Relaxed point defects in Ge2Li4CdTeSe6 (Cc)

Each is one defect in a periodic cell, named by the atoms that it adds and removes. Nearby atoms may have rearranged, and its site needn't be the most stable one. Unless it was free, the lattice is the bulk crystal's, which may come from another functional.

One Se vacancy (Cd4Ge8Li16Se23Te4, charge +2), relaxed in r2SCAN+rVV10:
55
Lattice="-9.1688 -3.5419 -0.0214 0.7462 0 -10.7189 9.1688 -10.6257 0.0214" pbc="T T T"
Se -4.974 -4.528 -10.519
Se 4.134 -8.124 -10.394
Ge 4.747 -5.907 -10.095
Ge -4.415 -2.299 -10.112
Se 8.023 -9.238 -9.72
Se -1.112 -5.782 -9.744
Cd -0.696 -1.15 -9.404
Cd -0.681 -8.416 -9.311
Te 2.674 -11.731 -9.026
Te 2.67 -4.685 -9.001
Li -5.802 -5.646 -8.467
Se -2.954 -9.191 -8.279
Se -2.852 -2.157 -8.321
Li 3.272 -9.04 -8.236
Li -2.362 -4.542 -7.813
Li 6.814 -8.029 -7.706
Se 1.044 -8.304 -7.292
Se 1.229 -1.195 -7.078
Li 1.681 -12.83 -6.653
Li 1.705 -5.971 -6.746
Se 5.046 -9.437 -6.558
Se -4.134 -5.879 -6.56
Li 5.504 -11.854 -6.128
Se -0.382 -11.625 -6.08
Se -0.353 -4.534 -6.13
Li -3.761 -8.354 -6.026
Ge -5.793 -4.679 -5.546
Ge 0.26 -9.475 -5.416
Ge 0.18 -2.416 -5.283
Se -5.582 -2.447 -5.077
Se 3.503 -6.096 -5.047
Ge 4.215 -8.3 -4.719
Se -1.659 -8.417 -4.486
Se -1.71 -1.325 -4.492
Cd -0.592 -6.099 -4.098
Cd 7.951 -9.351 -3.913
Te 2.175 -9.579 -3.635
Te 2.184 -2.482 -3.627
Se 5.754 -8.389 -2.911
Li 2.802 -12.233 -2.822
Li 2.991 -5.161 -2.838
Li -2.567 -9.635 -2.354
Li -2.436 -2.209 -2.225
Se 0.607 -13.06 -1.97
Se 0.776 -5.917 -1.903
Se 4.702 -11.771 -1.258
Li -7.665 -4.625 -1.293
Se -4.39 -8.259 -1.25
Li 1.471 -8.253 -1.246
Se -0.57 -9.642 -0.746
Se -0.47 -2.534 -0.684
Li 5.298 -9.402 -0.646
Li -3.858 -5.989 -0.449
Ge -0.008 -11.823 -0.07
Ge -0.011 -4.751 -0.011

One Se vacancy (Cd4Ge8Li16Se23Te4, charge -2), relaxed in r2SCAN+rVV10:
55
Lattice="-9.1688 -3.5419 -0.0214 0.7462 0 -10.7189 9.1688 -10.6257 0.0214" pbc="T T T"
Se 4.062 -8.094 -10.352
Se -5.298 -4.483 -10.403
Ge 4.695 -5.868 -10.079
Se 7.952 -9.321 -9.905
Se -1.184 -5.84 -9.874
Ge -4.596 -2.287 -9.882
Cd -0.586 -8.445 -9.465
Cd -0.656 -1.128 -9.206
Te 2.621 -4.587 -9.052
Te 2.784 -11.648 -8.519
Se -2.893 -9.186 -8.334
Se -2.793 -2.388 -8.313
Li -5.964 -5.453 -8.197
Li 3.484 -9.061 -8.109
Li 7.025 -8.012 -7.965
Li -2.117 -4.721 -7.676
Se 1.17 -8.132 -7.388
Se 1.046 -1.137 -7.183
Li 4.91 -11.805 -6.669
Li 1.766 -5.819 -6.663
Se -4.101 -5.891 -6.574
Li 1.919 -13.111 -6.363
Se -0.124 -11.492 -6.381
Se 5.393 -9.304 -6.408
Li -3.583 -8.296 -6.068
Se -0.208 -4.48 -6.058
Ge 0.364 -9.346 -5.551
Ge -0.069 -2.127 -5.216
Se 3.646 -5.999 -5.035
Se -5.237 -2.506 -4.832
Ge 4.297 -8.197 -4.643
Ge -4.847 -4.803 -4.643
Se -1.547 -8.434 -4.522
Cd 7.766 -9.135 -4.404
Cd -1.031 -5.841 -4.03
Te 2.246 -9.573 -3.723
Te 2.236 -2.492 -3.687
Se -3.257 -5.031 -2.874
Li 2.917 -5.018 -2.856
Li 2.603 -12.428 -2.826
Se 5.798 -8.349 -2.838
Se 0.277 -13.319 -2.601
Li -2.453 -9.568 -2.282
Se 0.732 -5.911 -1.969
Li -2.939 -2.673 -2.014
Li -7.828 -4.656 -1.49
Li 1.417 -8.242 -1.284
Se -4.418 -8.266 -1.233
Se 4.401 -11.806 -1.137
Se -0.458 -9.775 -0.781
Se -0.681 -2.531 -0.729
Li 5.203 -9.484 -0.628
Li -4.101 -5.829 -0.609
Ge 0.207 -12.17 -0.252
Ge -0.086 -4.726 -0.099

One Se vacancy (Cd4Ge8Li16Se23Te4, charge +1, atomic moments summing to 0.6 μB), loosely relaxed in r2SCAN+rVV10:
55
Lattice="-9.1688 -3.5419 -0.0214 0.7462 0 -10.7189 9.1688 -10.6257 0.0214" pbc="T T T"
Se -5.016 -4.529 -10.558
Se 4.103 -8.135 -10.381
Ge 4.72 -5.918 -10.074
Ge -4.447 -2.307 -10.14
Se 7.988 -9.298 -9.766
Se -1.133 -5.772 -9.739
Cd -0.704 -8.392 -9.286
Cd -0.653 -1.209 -9.242
Te 2.641 -11.738 -9.036
Te 2.663 -4.661 -8.997
Li -5.764 -5.595 -8.428
Se -2.953 -9.257 -8.273
Se -2.922 -2.153 -8.332
Li 3.263 -9.067 -8.225
Li -2.313 -4.504 -7.787
Li 6.879 -8.08 -7.72
Se 1.047 -8.309 -7.284
Se 1.205 -1.181 -7.22
Li 1.69 -5.958 -6.737
Li 1.738 -12.902 -6.642
Se 5.056 -9.409 -6.561
Se -4.02 -5.864 -6.578
Li 5.529 -11.823 -6.114
Se -0.332 -11.65 -6.068
Li -3.739 -8.302 -6.053
Se -0.338 -4.522 -6.126
Ge -5.73 -4.688 -5.525
Ge 0.267 -9.487 -5.404
Ge 0.282 -2.377 -5.308
Se 3.526 -6.061 -5.056
Se -5.503 -2.416 -5.068
Ge 4.226 -8.265 -4.724
Se -1.65 -8.426 -4.48
Se -1.692 -1.35 -4.516
Cd -0.602 -6.078 -4.11
Cd 7.939 -9.411 -3.928
Te 2.189 -9.553 -3.632
Te 2.246 -2.493 -3.542
Li 2.816 -12.238 -2.866
Se 5.771 -8.365 -2.921
Li 2.925 -5.136 -2.851
Li -2.583 -9.609 -2.344
Li -2.451 -2.197 -2.26
Se 0.61 -13.026 -1.986
Se 0.738 -5.964 -1.879
Se 4.679 -11.766 -1.276
Li -7.738 -4.633 -1.318
Se -4.439 -8.272 -1.237
Li 1.447 -8.281 -1.229
Se -0.603 -9.64 -0.721
Li 5.265 -9.398 -0.673
Se -0.541 -2.538 -0.652
Li -3.884 -5.987 -0.458
Ge -0.052 -11.837 -0.072
Ge -0.024 -4.743 -0.011

One Te vacancy (Cd4Ge8Li16Se24Te3, charge +2), loosely relaxed in r2SCAN+rVV10:
55
Lattice="-9.1688 -3.5419 -0.0214 0.7462 0 -10.7189 9.1688 -10.6257 0.0214" pbc="T T T"
Se 4.063 -8.171 -10.384
Se -5.299 -4.459 -10.358
Ge -4.026 -2.599 -10.239
Ge 4.632 -5.919 -10.096
Se -1.286 -5.7 -9.854
Se 8.09 -9.312 -9.65
Cd -0.551 -1.343 -9.334
Cd -0.834 -8.241 -9.23
Te 2.576 -4.677 -9.026
Se -3.034 -9.24 -8.291
Se -2.853 -2.199 -8.317
Li -5.822 -5.635 -8.166
Li 3.378 -8.815 -8.094
Li 6.88 -7.976 -7.657
Li -2.139 -4.586 -7.655
Se 1.07 -8.237 -7.361
Se 1.147 -1.192 -7.322
Li 1.819 -5.968 -6.623
Li 1.76 -13.093 -6.482
Se 5.153 -9.423 -6.497
Se -4.009 -5.871 -6.539
Se -0.177 -11.565 -6.232
Se -0.178 -4.578 -6.051
Li 5.515 -11.854 -6.018
Li -3.616 -8.293 -6.027
Ge 0.321 -9.391 -5.458
Ge 0.354 -2.38 -5.439
Se 3.687 -6.057 -4.988
Se -5.489 -2.503 -5.006
Ge 4.292 -8.269 -4.654
Ge -4.843 -4.729 -4.7
Se -1.586 -1.38 -4.567
Se -1.585 -8.432 -4.503
Cd 7.885 -9.403 -4.292
Cd -1.155 -5.855 -3.942
Te 2.23 -9.557 -3.663
Te 2.252 -2.446 -3.646
Li 2.823 -12.191 -2.862
Se 5.874 -8.495 -2.872
Li 2.82 -5.113 -2.854
Se -3.346 -4.881 -2.866
Li -2.679 -9.589 -2.465
Li -2.574 -2.516 -2.476
Se 0.502 -12.976 -2.117
Se 0.641 -5.98 -1.952
Li -7.834 -4.627 -1.425
Li 1.496 -8.231 -1.339
Se 4.683 -11.785 -1.209
Se -4.512 -8.306 -1.247
Se -0.603 -2.566 -0.799
Se -0.647 -9.525 -0.712
Li -4.08 -5.92 -0.674
Ge -0.609 -11.779 -0.532
Li 5.287 -9.398 -0.543
Ge -0.087 -4.771 -0.085

One Te vacancy (Cd4Ge8Li16Se24Te3, charge -2), relaxed in r2SCAN+rVV10:
55
Lattice="-9.1688 -3.5419 -0.0214 0.7462 0 -10.7189 9.1688 -10.6257 0.0214" pbc="T T T"
Ge 1 -11.81 -10.466
Se 4.056 -8.169 -10.491
Se -5.203 -4.462 -10.378
Ge 4.661 -5.95 -10.092
Se 7.929 -9.238 -9.87
Se -1.248 -5.749 -9.881
Ge 4.292 -12.679 -9.794
Cd -0.769 -8.345 -9.47
Cd -0.924 -1.134 -9.351
Te 2.586 -4.715 -9.016
Se -2.951 -9.321 -8.324
Li 3.276 -9.162 -8.313
Li -5.906 -5.572 -8.327
Se -2.904 -2.28 -8.232
Li 6.952 -8.187 -7.805
Li -2.221 -4.566 -7.75
Se 1.058 -8.341 -7.406
Se 1.047 -1.189 -7.377
Li 1.79 -13.078 -6.655
Li 1.741 -6.038 -6.689
Se 5.058 -9.465 -6.611
Se -4.093 -5.926 -6.61
Li 5.679 -11.874 -6.077
Se -0.232 -11.661 -6.123
Li -3.603 -8.339 -6.081
Se -0.217 -4.554 -6.083
Ge 0.34 -9.47 -5.465
Ge 0.306 -2.323 -5.457
Se 3.63 -6.071 -5.083
Se -5.47 -2.493 -5.098
Ge -4.867 -4.725 -4.775
Ge 4.299 -8.294 -4.742
Se -1.562 -8.423 -4.524
Se -1.575 -1.345 -4.435
Cd -1.119 -5.845 -3.963
Cd 8.148 -9.399 -3.867
Te 2.256 -9.578 -3.671
Te 2.231 -2.408 -3.655
Se 5.877 -8.363 -2.984
Li 2.914 -5.058 -2.906
Se -3.341 -4.893 -2.949
Li 2.946 -12.307 -2.797
Li -2.527 -9.574 -2.327
Li -2.689 -2.494 -2.263
Se 0.701 -5.865 -1.993
Se 0.695 -12.934 -1.941
Li 1.347 -8.196 -1.331
Li -7.769 -4.582 -1.278
Se -4.476 -8.268 -1.216
Se 4.658 -11.815 -1.12
Se -0.563 -9.641 -0.755
Li 5.279 -9.473 -0.758
Li -4.123 -5.765 -0.663
Se -0.611 -2.514 -0.71
Ge -0.097 -4.709 -0.088

One Te vacancy (Cd4Ge8Li16Se24Te3, charge +1, atomic moments summing to 0.6 μB), loosely relaxed in r2SCAN+rVV10:
55
Lattice="-9.1688 -3.5419 -0.0214 0.7462 0 -10.7189 9.1688 -10.6257 0.0214" pbc="T T T"
Se 4.078 -8.156 -10.397
Se -5.282 -4.503 -10.382
Ge -4.035 -2.626 -10.245
Ge 4.636 -5.908 -10.09
Se -1.278 -5.727 -9.846
Se 8.19 -9.27 -9.553
Cd -0.612 -1.237 -9.354
Cd -0.802 -8.315 -9.314
Te 2.566 -4.681 -9.011
Se -3.023 -9.224 -8.296
Se -2.848 -2.28 -8.322
Li -5.836 -5.635 -8.174
Li 3.35 -8.812 -8.108
Li 6.864 -8.008 -7.705
Li -2.121 -4.645 -7.646
Se 1.047 -8.248 -7.355
Se 1.125 -1.223 -7.324
Li 1.808 -5.994 -6.621
Li 1.705 -13.1 -6.505
Se 5.135 -9.427 -6.528
Se -4.031 -5.88 -6.535
Se -0.224 -11.566 -6.187
Li 5.505 -11.848 -6.083
Li -3.624 -8.304 -6.033
Se -0.178 -4.601 -6.023
Ge 0.324 -9.402 -5.44
Ge 0.339 -2.388 -5.435
Se 3.688 -6.063 -5.013
Se -5.505 -2.493 -5.045
Ge -4.868 -4.716 -4.709
Ge 4.334 -8.276 -4.646
Se -1.614 -1.381 -4.602
Se -1.596 -8.426 -4.511
Cd 8.058 -9.441 -4.142
Cd -1.163 -5.878 -3.913
Te 2.23 -9.528 -3.641
Te 2.242 -2.446 -3.645
Li 2.833 -12.155 -2.881
Li 2.835 -5.117 -2.886
Se -3.354 -4.851 -2.88
Se 5.986 -8.442 -2.773
Li -2.551 -2.492 -2.479
Li -2.562 -9.48 -2.359
Se 0.606 -12.976 -2.094
Se 0.656 -5.942 -1.951
Li -7.853 -4.611 -1.433
Se -4.536 -8.287 -1.25
Li 1.472 -8.218 -1.318
Se 4.693 -11.78 -1.189
Ge -1.069 -11.818 -0.896
Se -0.611 -2.552 -0.77
Se -0.573 -9.526 -0.699
Li -4.049 -5.913 -0.685
Li 5.365 -9.427 -0.396
Ge -0.1 -4.759 -0.074

One Te vacancy (Cd4Ge8Li16Se24Te3, charge -1, atomic moments summing to 0.6 μB), relaxed in r2SCAN+rVV10:
55
Lattice="-9.1688 -3.5419 -0.0214 0.7462 0 -10.7189 9.1688 -10.6257 0.0214" pbc="T T T"
Ge 1.128 -11.86 -10.526
Se 4.089 -8.161 -10.474
Se -5.256 -4.518 -10.408
Ge 4.677 -5.936 -10.089
Ge -4.754 -2.213 -10.039
Se -1.243 -5.773 -9.859
Se 8.068 -9.236 -9.846
Cd -0.742 -8.379 -9.448
Cd -0.891 -1.139 -9.323
Te 2.588 -4.701 -9.021
Se -2.946 -9.306 -8.317
Li 3.284 -9.008 -8.256
Li -5.936 -5.579 -8.273
Se -3.025 -2.221 -8.31
Li 6.969 -8.158 -7.807
Li -2.272 -4.547 -7.77
Se 1.037 -8.296 -7.375
Se 1.012 -1.203 -7.348
Li 1.722 -5.996 -6.671
Li 1.719 -13.106 -6.561
Se 5.075 -9.446 -6.608
Se -4.1 -5.917 -6.608
Li 5.633 -11.851 -6.064
Se -0.246 -11.628 -6.116
Li -3.591 -8.329 -6.068
Se -0.278 -4.55 -6.084
Ge 0.325 -9.439 -5.447
Ge 0.283 -2.348 -5.429
Se 3.638 -6.054 -5.086
Se -5.476 -2.507 -5.11
Ge -4.884 -4.738 -4.764
Ge 4.298 -8.273 -4.747
Se -1.581 -8.434 -4.479
Se -1.595 -1.335 -4.439
Cd 8.107 -9.373 -3.893
Cd -1.139 -5.859 -3.95
Te 2.249 -9.543 -3.66
Te 2.228 -2.456 -3.661
Se 5.855 -8.38 -2.963
Li 2.898 -12.244 -2.89
Li 2.934 -5.101 -2.889
Se -3.362 -4.891 -2.936
Li -2.482 -9.612 -2.286
Li -2.664 -2.519 -2.313
Se 0.711 -12.96 -1.992
Se 0.691 -5.86 -1.99
Li -7.831 -4.625 -1.358
Li 1.381 -8.176 -1.316
Se 4.634 -11.775 -1.191
Se -4.444 -8.276 -1.219
Se -0.472 -9.691 -0.707
Li 5.339 -9.416 -0.693
Li -4.076 -5.808 -0.664
Se -0.658 -2.525 -0.689
Ge -0.105 -4.722 -0.081

One Li vacancy (Cd4Ge8Li15Se24Te4, charge -1), relaxed in r2SCAN+rVV10:
55
Lattice="-9.1688 -3.5419 -0.0214 0.7462 0 -10.7189 9.1688 -10.6257 0.0214" pbc="T T T"
Se -5.249 -4.552 -10.531
Se 4.043 -8.147 -10.408
Ge 4.652 -5.919 -10.083
Ge -4.489 -2.421 -10.134
Se -1.239 -5.74 -9.863
Se 7.953 -9.291 -9.781
Cd -0.761 -8.317 -9.37
Cd -0.7 -1.263 -9.429
Te 2.635 -11.729 -9.025
Te 2.595 -4.689 -8.999
Se -2.91 -2.214 -8.355
Se -2.955 -9.299 -8.31
Li -5.89 -5.523 -8.331
Li 3.237 -9.084 -8.239
Li 6.96 -8.107 -7.686
Li -2.215 -4.559 -7.709
Se 1.054 -1.179 -7.356
Se 1.021 -8.265 -7.33
Li 1.776 -13.041 -6.679
Se 5.055 -9.391 -6.57
Li 1.774 -5.974 -6.638
Se -4.117 -5.881 -6.594
Li 5.596 -11.823 -6.109
Li -3.613 -8.295 -6.07
Se -0.252 -11.645 -6.02
Se -0.207 -4.524 -6.047
Ge 0.299 -9.435 -5.417
Ge 0.335 -2.302 -5.421
Se -5.471 -2.45 -5.108
Se 3.651 -6.03 -5.003
Ge -4.906 -4.693 -4.75
Ge 4.292 -8.258 -4.689
Se -1.597 -8.401 -4.475
Se -1.615 -1.332 -4.52
Cd -1.127 -5.821 -3.934
Cd 8.109 -9.424 -3.823
Te 2.234 -9.564 -3.645
Te -7.013 -5.741 -3.565
Se 5.846 -8.415 -2.903
Se -3.346 -4.854 -2.943
Li 2.838 -4.899 -2.883
Li 2.835 -12.336 -2.845
Li -2.606 -9.597 -2.369
Li -2.508 -2.506 -2.325
Se 0.699 -5.921 -1.973
Se 0.657 -13.206 -1.857
Li 1.406 -8.222 -1.307
Se 4.698 -11.841 -1.239
Se -4.472 -8.277 -1.224
Se -0.422 -2.517 -0.776
Se -0.595 -9.659 -0.748
Li 5.216 -9.447 -0.672
Li -4.051 -5.832 -0.695
Ge -0.05 -11.872 -0.08
Ge -0.079 -4.718 -0.094

One Cd vacancy (Cd3Ge8Li16Se24Te4, charge -2), loosely relaxed in r2SCAN+rVV10:
55
Lattice="-9.1688 -3.5419 -0.0214 0.7462 0 -10.7189 9.1688 -10.6257 0.0214" pbc="T T T"
Se 4.09 -8.167 -10.404
Se -5.102 -4.542 -10.369
Ge 4.666 -5.933 -10.059
Ge -4.406 -2.312 -10.062
Se 8.104 -9.527 -9.802
Se -1.209 -5.759 -9.837
Cd -0.763 -8.308 -9.351
Te 2.626 -11.723 -9.022
Te 2.617 -4.664 -9.026
Se -2.75 -1.966 -8.486
Se -2.924 -9.374 -8.301
Li 3.266 -9.124 -8.234
Li -6.069 -5.437 -8.219
Li 7.01 -8.245 -7.862
Li -2.241 -4.343 -7.783
Se 0.792 -1.205 -7.396
Se 1.043 -8.267 -7.33
Li 1.728 -13.155 -6.754
Li 1.746 -5.945 -6.665
Se 5.091 -9.447 -6.558
Se -4.125 -5.824 -6.628
Li 5.63 -11.945 -6.171
Se -0.249 -11.65 -6.058
Li -3.598 -8.253 -6.125
Se -0.255 -4.54 -6.032
Ge 0.295 -9.447 -5.436
Ge 0.291 -2.291 -5.444
Se 3.677 -6.029 -5.065
Se -5.523 -2.504 -5.145
Ge 4.315 -8.258 -4.723
Ge -4.902 -4.713 -4.735
Se -1.611 -8.418 -4.495
Se -1.645 -1.381 -4.417
Cd 8.027 -9.453 -3.911
Cd -1.114 -5.841 -3.925
Te 2.235 -9.516 -3.664
Te 2.193 -2.377 -3.591
Li 2.862 -12.216 -2.945
Se 5.833 -8.4 -2.9
Li 2.869 -5.05 -2.891
Se -3.343 -4.864 -2.932
Li -2.582 -9.593 -2.356
Li -2.531 -2.508 -2.229
Se 0.688 -12.962 -1.988
Se 0.7 -5.963 -1.959
Se 4.623 -11.832 -1.297
Li 1.431 -8.249 -1.268
Se -4.474 -8.294 -1.22
Li -7.87 -4.633 -1.16
Se -0.6 -9.625 -0.727
Li -3.994 -5.858 -0.678
Li 5.332 -9.515 -0.6
Se -0.661 -2.515 -0.525
Ge -0.083 -4.68 -0.111
Ge -0.105 -11.856 -0.037

One Cd vacancy (Cd3Ge8Li16Se24Te4, charge -1, atomic moments summing to 0.6 μB), loosely relaxed in r2SCAN+rVV10:
55
Lattice="-9.1688 -3.5419 -0.0214 0.7462 0 -10.7189 9.1688 -10.6257 0.0214" pbc="T T T"
Ge 0.544 -4.713 -10.68
Se 4.069 -8.163 -10.438
Se -5.157 -4.582 -10.425
Ge -4.43 -2.362 -10.207
Ge 4.653 -5.937 -10.081
Se 8.199 -9.492 -9.817
Se -1.292 -5.868 -9.766
Cd -0.756 -8.421 -9.313
Te 2.723 -11.73 -9.017
Te 2.596 -4.628 -9.009
Se -2.582 -2.128 -8.721
Se -2.967 -9.391 -8.296
Li 3.301 -9.094 -8.244
Li -6.099 -5.395 -8.213
Li 7.047 -8.23 -7.853
Li -2.231 -4.497 -7.722
Se 0.746 -1.201 -7.38
Se 1.068 -8.276 -7.338
Li 1.729 -13.155 -6.771
Se 5.117 -9.448 -6.573
Li 1.76 -5.954 -6.645
Se -4.185 -5.862 -6.619
Li 5.801 -11.889 -6.169
Se -0.21 -11.638 -6.059
Li -3.583 -8.267 -6.111
Se -0.249 -4.557 -6.01
Ge 0.323 -9.433 -5.431
Ge 0.303 -2.312 -5.423
Se -5.429 -2.485 -5.267
Se 3.7 -6.037 -5.058
Ge 4.343 -8.263 -4.72
Ge -4.918 -4.7 -4.741
Se -1.597 -8.428 -4.485
Se -1.602 -1.379 -4.356
Cd 8.074 -9.427 -3.909
Cd -1.161 -5.856 -3.928
Te 2.237 -9.463 -3.636
Te 2.173 -2.335 -3.569
Li 2.889 -12.145 -3.082
Se 5.864 -8.424 -2.901
Li 2.872 -5.02 -2.896
Se -3.375 -4.868 -2.933
Li -2.564 -9.619 -2.354
Li -2.611 -2.531 -2.274
Se 0.767 -12.963 -2.014
Se 0.621 -5.77 -1.92
Se 4.623 -11.794 -1.366
Li 1.394 -8.099 -1.281
Se -4.467 -8.315 -1.235
Li -8.069 -4.605 -1.032
Se -0.549 -9.611 -0.736
Li -4.023 -5.901 -0.693
Li 5.368 -9.489 -0.582
Se -0.992 -2.514 -0.25
Ge -0.011 -11.832 -0.079

One Ge vacancy (Cd4Ge7Li16Se24Te4, charge -4), loosely relaxed in r2SCAN+rVV10:
55
Lattice="-9.1688 -3.5419 -0.0214 0.7462 0 -10.7189 9.1688 -10.6257 0.0214" pbc="T T T"
Ge 1.007 -4.813 -10.661
Se 3.891 -8.003 -10.265
Se -5.294 -4.551 -10.236
Ge -4.568 -2.365 -10.079
Se 8.045 -9.365 -10.031
Ge 4.732 -5.809 -9.906
Se -1.139 -5.737 -9.916
Cd -0.623 -1.341 -9.536
Cd -0.68 -8.233 -9.371
Te 2.514 -11.85 -8.765
Te 3.087 -4.084 -8.72
Se -2.659 -9.625 -8.374
Se -2.852 -2.251 -8.436
Li 3.229 -9.188 -8.151
Li -2.363 -4.798 -7.865
Li 7.107 -8.383 -7.847
Se 1.081 -8.222 -7.265
Se 0.853 -1.332 -7.313
Se -4.178 -6.482 -7.142
Li -5.693 -4.519 -7.148
Li 1.346 -13.192 -6.559
Se 5.133 -9.338 -6.567
Li 1.754 -5.77 -6.637
Li 5.609 -11.806 -6.21
Li -3.427 -8.567 -6.185
Se -0.454 -4.639 -5.979
Se -0.411 -11.574 -5.948
Se -5.58 -2.348 -5.829
Ge 0.285 -9.38 -5.355
Ge 0.194 -2.447 -5.291
Se 3.711 -6.006 -5.01
Ge 4.287 -8.237 -4.694
Se -1.588 -8.325 -4.425
Se -1.803 -1.393 -4.426
Te -6.803 -5.738 -3.971
Cd 7.985 -9.525 -3.794
Te 2.298 -9.637 -3.662
Cd -1.397 -5.641 -3.636
Li 3.111 -12.617 -3.368
Se -3.681 -4.852 -2.903
Li 2.836 -4.754 -2.892
Se 5.789 -8.406 -2.836
Li -2.605 -9.557 -2.35
Li -2.72 -2.686 -2.267
Se 0.815 -13.005 -2.077
Se 0.745 -5.897 -2.072
Li -7.679 -4.792 -1.478
Li 1.445 -8.142 -1.392
Se 4.51 -11.771 -1.238
Se -4.464 -8.267 -1.152
Se -0.521 -2.671 -0.858
Se -0.545 -9.6 -0.79
Li -4.011 -5.768 -0.66
Li 5.043 -9.375 -0.606
Ge 0.108 -11.802 -0.135

One Ge vacancy (Cd4Ge7Li16Se24Te4, charge -3, atomic moments summing to 0.6 μB), loosely relaxed in r2SCAN+rVV10:
55
Lattice="-9.1688 -3.5419 -0.0214 0.7462 0 -10.7189 9.1688 -10.6257 0.0214" pbc="T T T"
Se 3.98 -8.137 -10.309
Se -5.226 -4.615 -10.183
Ge -4.535 -2.398 -10.082
Se 8.032 -9.294 -9.991
Ge 4.635 -5.889 -10.03
Se -1.122 -5.724 -9.749
Cd -0.662 -1.26 -9.511
Cd -0.699 -8.318 -9.373
Te 2.697 -4.423 -8.986
Te 2.543 -11.869 -8.808
Se -2.837 -2.253 -8.429
Se -2.874 -9.37 -8.335
Li 3.246 -9.213 -8.143
Li 7.015 -8.167 -7.85
Li -2.411 -4.712 -7.517
Li -5.707 -4.348 -7.41
Se 0.895 -1.315 -7.369
Se 1.058 -8.285 -7.295
Se -4.29 -6.222 -6.744
Li 1.359 -13.162 -6.572
Se 5.166 -9.343 -6.582
Li 1.73 -5.893 -6.648
Li 5.627 -11.819 -6.177
Li -3.515 -8.408 -6.056
Se -0.438 -11.578 -5.981
Se -0.349 -4.628 -5.938
Se -5.58 -2.339 -5.816
Ge 0.286 -9.412 -5.36
Ge 0.321 -2.424 -5.335
Se 3.665 -6.042 -5.013
Ge 4.298 -8.266 -4.712
Se -1.56 -8.33 -4.405
Se -1.685 -1.429 -4.436
Te -6.626 -5.737 -4.051
Cd 8.006 -9.537 -3.843
Te 2.291 -9.644 -3.654
Cd -1.38 -5.662 -3.687
Li 3.09 -12.54 -3.404
Se 5.81 -8.427 -2.864
Li 2.872 -4.769 -2.918
Se -3.606 -4.896 -2.802
Li -2.617 -9.584 -2.377
Li -2.707 -2.7 -2.333
Se 0.816 -13.053 -2.083
Se 0.763 -5.903 -1.981
Li -7.522 -4.799 -1.5
Li 1.467 -8.205 -1.358
Se 4.542 -11.838 -1.257
Se -4.463 -8.268 -1.179
Se -0.497 -2.589 -0.869
Se -0.554 -9.619 -0.794
Li 5.11 -9.448 -0.66
Li -3.951 -5.787 -0.597
Ge 0.116 -11.828 -0.149
Ge 0.041 -4.757 -0.055

One interstitial Se atom (Cd4Ge8Li16Se25Te4, charge -2), loosely relaxed in r2SCAN+rVV10:
57
Lattice="-9.1688 -3.5419 -0.0214 0.7462 0 -10.7189 9.1688 -10.6257 0.0214" pbc="T T T"
Ge 0.501 -4.862 -10.676
Se 4.216 -7.873 -10.624
Ge 5.075 -5.677 -10.466
Se 3.632 -3.782 -10.483
Se -5.064 -4.311 -10.266
Se -1.588 -5.712 -10.02
Ge -4.437 -2.113 -9.973
Se 8.076 -9.25 -9.788
Cd -0.771 -8.163 -9.444
Cd -0.661 -1.188 -9.239
Te 2.665 -11.464 -8.878
Te 2.041 -5.442 -8.687
Se -2.896 -9.266 -8.41
Li 3.297 -8.585 -8.398
Li -5.887 -5.871 -8.369
Se -2.882 -2.057 -8.174
Li -2.38 -4.524 -7.848
Li 6.956 -8.103 -7.68
Se 1.05 -7.786 -7.559
Se 1.143 -1.343 -7.281
Li 1.743 -13.118 -6.73
Se 4.949 -9.366 -6.632
Se -4.125 -5.898 -6.585
Se -0.266 -11.819 -6.076
Li -3.639 -8.342 -6.13
Li 5.552 -11.727 -5.939
Li 1.41 -5.97 -5.936
Se -0.567 -4.54 -5.924
Ge 0.433 -9.488 -5.639
Ge 0.234 -2.406 -5.373
Se -5.574 -2.467 -5.078
Se 3.656 -6.054 -4.959
Ge -4.935 -4.69 -4.768
Ge 4.253 -8.307 -4.668
Se -1.585 -8.51 -4.638
Se -1.596 -1.317 -4.371
Cd 8.222 -9.431 -3.864
Cd -1.368 -6.032 -3.795
Te 2.257 -9.55 -3.552
Te 2.215 -2.472 -3.64
Se 5.926 -8.555 -2.984
Se -3.473 -4.744 -2.901
Li 3.016 -12.124 -2.807
Li -2.106 -9.909 -2.652
Li 3.032 -5.093 -2.645
Li -2.54 -2.476 -2.214
Se 0.571 -5.869 -1.981
Se 0.831 -13.028 -1.864
Se -3.773 -8.459 -1.694
Li 1.471 -8.108 -1.341
Li -7.657 -4.746 -1.181
Se 4.807 -11.661 -1.124
Li -4.265 -6.063 -0.913
Se -0.468 -9.616 -0.728
Li 5.34 -9.273 -0.68
Se -0.552 -2.572 -0.581
Ge 0.084 -11.774 0
